Relaxed surfaces of Th4Ni2InGe4 (C2/m)

Miller indices refer to the conventional cell with roughly a = 15.9 Å, b = 4.4 Å, c = 7.4 Å, beta = 109.4°. A slab's termination, or an adsorbate's site, needn't be the most stable one. Unless it was free, the lattice is the bulk crystal's, which may come from another functional.

A (100) slab with In beyond the crystal's formula (8 Ge, 3 In, 4 Ni and 8 Th atoms), relaxed in r2SCAN:
23
Lattice="4.3281 0 0 0 7.3954 0 0 0 30.6408" pbc="T T F"
In 0 0.132 8.03
Ge 0 4.612 8.704
Th 2.164 2.563 9.265
Th 2.164 6.158 10.203
Ge 0 1.061 10.978
Ni 0 3.879 11.087
Ni 2.164 1.157 12.141
Ge 2.164 3.805 12.207
Th 0 6.065 12.962
Th 0 2.4 13.879
Ge 2.164 0.236 14.394
In 2.164 4.783 15.32
Ge 2.164 1.936 16.247
Th 0 7.167 16.762
Th 0 3.502 17.679
Ge 2.164 5.762 18.434
Ni 2.164 1.014 18.5
Ni 0 5.687 19.553
Ge 0 1.111 19.663
Th 2.164 3.409 20.438
Th 2.164 7.003 21.376
Ge 0 4.954 21.937
In 0 2.04 22.61

A (100) slab (16 Ge, 4 In, 8 Ni and 16 Th atoms), relaxed in r2SCAN:
44
Lattice="7.3954 0 0 0 8.6562 0 0 0 30.6408" pbc="T T F"
In 0.138 0 8.138
Ge 4.638 0 8.745
Ge 4.459 4.328 8.678
Th 2.565 2.139 9.354
Th 2.565 6.517 9.354
Th 6.137 2.3 10.082
Th 6.137 6.356 10.082
Ge 1.056 4.328 10.945
Ge 1.082 0 10.995
Ni 3.846 0 11.103
Ni 3.765 4.328 11.097
Ni 1.056 2.177 12.134
Ni 1.056 6.479 12.134
Ge 3.898 2.16 12.23
Ge 3.898 6.496 12.23
Th 6.09 0 12.913
Th 6.081 4.328 12.975
Th 2.385 4.328 13.84
Th 2.401 0 13.86
Ge 0.223 2.151 14.422
Ge 0.223 6.505 14.422
In 4.783 2.164 15.32
In 4.783 6.492 15.32
Ge 1.949 2.177 16.219
Ge 1.949 6.479 16.219
Th 7.182 0 16.801
Th 7.166 4.328 16.78
Th 3.486 0 17.666
Th 3.477 4.328 17.728
Ge 5.669 2.168 18.41
Ge 5.669 6.488 18.41
Ni 1.115 2.151 18.506
Ni 1.115 6.505 18.506
Ni 5.802 0 19.544
Ni 5.721 4.328 19.538
Ge 1.089 4.328 19.646
Ge 1.116 0 19.696
Th 3.43 2.028 20.558
Th 3.43 6.628 20.558
Th 7.002 2.189 21.286
Th 7.002 6.467 21.286
Ge 4.929 4.328 21.895
Ge 5.108 0 21.963
In 2.033 4.328 22.502

A (100) slab (16 Ge, 4 In, 8 Ni and 16 Th atoms), relaxed in r2SCAN:
44
Lattice="4.3281 0 0 0 14.7909 0 0 0 30.6408" pbc="T T F"
In 0 14.771 7.973
Ge 0 4.309 8.609
Ge 0 11.934 8.77
Th 2.164 2.352 9.184
Th 2.164 10.017 9.683
Th 2.164 5.921 9.9
Th 2.164 13.549 10.205
Ge 0 8.246 10.861
Ge 0 0.996 11.02
Ni 0 3.707 11.01
Ni 0 11.385 11.215
Ni 2.164 7.797 11.972
Ge 2.164 3.718 12.1
Ni 2.164 1.121 12.223
Ge 2.164 11.436 12.405
Th 0 5.926 12.892
Th 0 13.567 13.11
Th 0 9.663 13.683
Th 0 2.424 13.884
Ge 2.164 7.484 14.364
Ge 2.164 0.297 14.557
In 2.164 4.783 15.32
In 2.164 12.179 15.32
Ge 2.164 9.27 16.084
Ge 2.164 2.082 16.277
Th 0 7.143 16.757
Th 0 14.695 16.958
Th 0 10.791 17.531
Th 0 3.641 17.749
Ge 2.164 12.922 18.236
Ni 2.164 8.446 18.418
Ge 2.164 5.849 18.541
Ni 2.164 1.769 18.669
Ni 0 12.972 19.426
Ni 0 5.86 19.631
Ge 0 8.571 19.62
Ge 0 1.321 19.78
Th 2.164 10.808 20.436
Th 2.164 3.646 20.741
Th 2.164 14.341 20.958
Th 2.164 7.214 21.457
Ge 0 12.424 21.871
Ge 0 5.258 22.032
In 0 9.587 22.668

A (100) slab with Ge2 beyond the crystal's formula (18 Ge, 4 In, 8 Ni and 16 Th atoms), relaxed in r2SCAN:
46
Lattice="4.3281 0 0 0 14.7909 0 0 0 30.6408" pbc="T T F"
In 0 7.566 8.025
Ge 0 0.26 8.564
Ge 0 4.588 8.7
Ge 0 12.049 8.686
Th 2.164 2.48 9.212
Th 2.164 10.006 9.246
Th 2.164 6.133 10.167
Th 2.164 13.585 10.18
Ge 0 1.05 11.027
Ge 0 8.47 10.952
Ni 0 11.259 11.045
Ni 0 3.885 11.088
Ni 2.164 8.551 12.122
Ni 2.164 1.186 12.155
Ge 2.164 3.791 12.183
Ge 2.164 11.213 12.207
Th 0 6.07 12.931
Th 0 13.434 13.017
Th 0 2.42 13.904
Th 0 9.78 13.868
Ge 2.164 0.25 14.403
Ge 2.164 7.614 14.376
In 2.164 4.783 15.32
In 2.164 12.179 15.32
Ge 2.164 9.317 16.238
Ge 2.164 1.952 16.265
Th 0 7.147 16.737
Th 0 14.578 16.773
Th 0 10.924 17.624
Th 0 3.497 17.71
Ge 2.164 13.144 18.434
Ni 2.164 1.016 18.518
Ge 2.164 5.776 18.458
Ni 2.164 8.381 18.486
Ni 0 5.682 19.553
Ge 0 8.516 19.614
Ni 0 13.099 19.595
Ge 0 1.097 19.689
Th 2.164 3.434 20.474
Th 2.164 10.772 20.46
Th 2.164 7.087 21.428
Th 2.164 14.352 21.395
Ge 0 4.979 21.941
Ge 0 12.308 21.955
Ge 0 9.307 22.077
In 0 2.001 22.616

A (100) slab with Ge2In5Ni2Th4 beyond the crystal's formula (14 Ge, 8 In, 8 Ni and 16 Th atoms), relaxed in r2SCAN:
46
Lattice="4.3281 0 0 0 14.7909 0 0 0 30.6408" pbc="T T F"
In 0 0.182 8.047
In 0 7.721 8.016
In 0 4.64 8.212
Ge 0 12.057 8.706
Th 2.164 10.026 9.284
Th 2.164 2.45 9.369
Th 2.164 6.199 10.122
Th 2.164 13.557 10.214
Ge 0 1.015 11.022
Ni 0 3.813 10.974
Ge 0 8.453 10.956
Ni 0 11.334 11.113
Ni 2.164 8.517 12.113
Ni 2.164 1.197 12.189
Ge 2.164 3.854 12.162
Ge 2.164 11.217 12.237
Th 0 6.059 12.908
Th 0 13.467 13.021
Th 0 2.43 13.877
Th 0 9.772 13.859
Ge 2.164 0.267 14.43
Ge 2.164 7.593 14.375
In 2.164 4.783 15.32
In 2.164 12.179 15.32
Ge 2.164 9.3 16.211
Ge 2.164 1.974 16.266
Th 0 7.136 16.764
Th 0 14.586 16.782
Th 0 10.891 17.62
Th 0 3.508 17.732
Ge 2.164 13.141 18.404
Ni 2.164 1.05 18.528
Ge 2.164 5.713 18.479
Ni 2.164 8.37 18.451
Ni 0 13.023 19.527
Ge 0 8.552 19.619
Ge 0 1.113 19.685
Ni 0 5.753 19.667
Th 2.164 10.801 20.427
Th 2.164 3.368 20.519
Th 2.164 7.116 21.272
Th 2.164 14.332 21.357
Ge 0 12.3 21.935
In 0 4.927 22.429
In 0 1.846 22.624
In 0 9.385 22.594

A (100) slab with Ge2 beyond the crystal's formula (18 Ge, 4 In, 8 Ni and 16 Th atoms), relaxed in r2SCAN:
46
Lattice="7.3954 0 0 0 8.6562 0 0 0 30.6408" pbc="T T F"
In 0.109 4.328 8.042
Ge 0.372 0 8.542
Ge 4.555 0 8.704
Ge 4.639 4.328 8.695
Th 2.529 2.169 9.212
Th 2.529 6.488 9.212
Th 6.166 2.117 10.169
Th 6.166 6.539 10.169
Ge 1.067 0 11.021
Ge 1.039 4.328 10.961
Ni 3.838 0 11.079
Ni 3.921 4.328 11.062
Ni 1.186 2.165 12.144
Ni 1.186 6.491 12.144
Ge 3.799 2.168 12.183
Ge 3.799 6.488 12.183
Th 6.066 4.328 12.943
Th 6.043 0 12.997
Th 2.405 0 13.901
Th 2.409 4.328 13.879
Ge 0.238 2.172 14.387
Ge 0.238 6.484 14.387
In 4.783 2.164 15.32
In 4.783 6.492 15.32
Ge 1.934 2.156 16.253
Ge 1.934 6.5 16.253
Th 7.162 4.328 16.74
Th 7.158 0 16.762
Th 3.524 4.328 17.644
Th 3.501 0 17.698
Ni 0.986 2.163 18.497
Ge 5.768 2.16 18.458
Ni 0.986 6.493 18.497
Ge 5.768 6.496 18.458
Ni 5.646 0 19.578
Ge 1.104 4.328 19.62
Ni 5.728 4.328 19.561
Ge 1.132 0 19.68
Th 3.401 2.211 20.471
Th 3.401 6.445 20.471
Th 7.038 2.159 21.428
Th 7.038 6.497 21.428
Ge 4.928 0 21.946
Ge 5.012 4.328 21.936
Ge 1.799 4.328 22.098
In 2.062 0 22.599

A (100) slab with Ge2In3Ni2Th4 beyond the crystal's formula (14 Ge, 6 In, 8 Ni and 16 Th atoms), relaxed in r2SCAN:
44
Lattice="7.3954 0 0 0 8.6562 0 0 0 30.6408" pbc="T T F"
In 0.272 0 8.12
In 4.696 0 8.322
Ge 4.439 4.328 8.679
Th 2.518 2.18 9.397
Th 2.518 6.477 9.397
Th 6.166 2.344 10.084
Th 6.166 6.312 10.084
Ge 1.087 0 10.995
Ni 3.78 0 11.001
Ge 1.04 4.328 10.98
Ni 3.774 4.328 11.111
Ni 1.046 2.161 12.146
Ni 1.046 6.495 12.146
Ge 3.917 2.143 12.21
Ge 3.917 6.513 12.21
Th 6.086 0 12.895
Th 6.076 4.328 12.994
Th 2.39 4.328 13.834
Th 2.406 0 13.858
Ge 0.22 2.146 14.427
Ge 0.22 6.51 14.427
In 4.783 2.164 15.32
In 4.783 6.492 15.32
Ge 1.951 2.182 16.214
Ge 1.951 6.474 16.214
Th 7.177 0 16.807
Th 7.161 4.328 16.783
Th 3.491 0 17.647
Th 3.481 4.328 17.745
Ge 5.649 2.185 18.431
Ge 5.649 6.471 18.431
Ni 1.125 2.167 18.495
Ni 1.125 6.49 18.495
Ni 5.793 0 19.53
Ge 1.085 4.328 19.646
Ni 5.787 4.328 19.64
Ge 1.132 0 19.661
Th 3.401 1.984 20.557
Th 3.401 6.672 20.557
Th 7.049 2.149 21.244
Th 7.049 6.508 21.244
Ge 5.128 0 21.962
In 4.871 4.328 22.319
In 1.9 4.328 22.521

A (100) slab with Ge2In4Ni2Th4 beyond the crystal's formula (6 Ge, 5 In, 4 Ni and 8 Th atoms), relaxed in r2SCAN:
23
Lattice="4.3281 0 0 0 7.3954 0 0 0 30.6408" pbc="T T F"
In 0 0.402 8.007
In 0 4.65 8.136
Th 2.164 2.531 9.448
Th 2.164 6.172 10.09
Ge 0 0.96 10.99
Ni 0 3.947 10.989
Ni 2.164 1.162 12.164
Ge 2.164 3.886 12.215
Th 0 6.064 12.984
Th 0 2.398 13.844
Ge 2.164 0.231 14.416
In 2.164 4.783 15.32
Ge 2.164 1.94 16.225
Th 0 7.169 16.797
Th 0 3.503 17.657
Ge 2.164 5.681 18.425
Ni 2.164 1.009 18.477
Ge 0 1.211 19.65
Ni 0 5.62 19.652
Th 2.164 3.395 20.551
Th 2.164 7.036 21.192
In 0 4.917 22.505
In 0 1.769 22.633
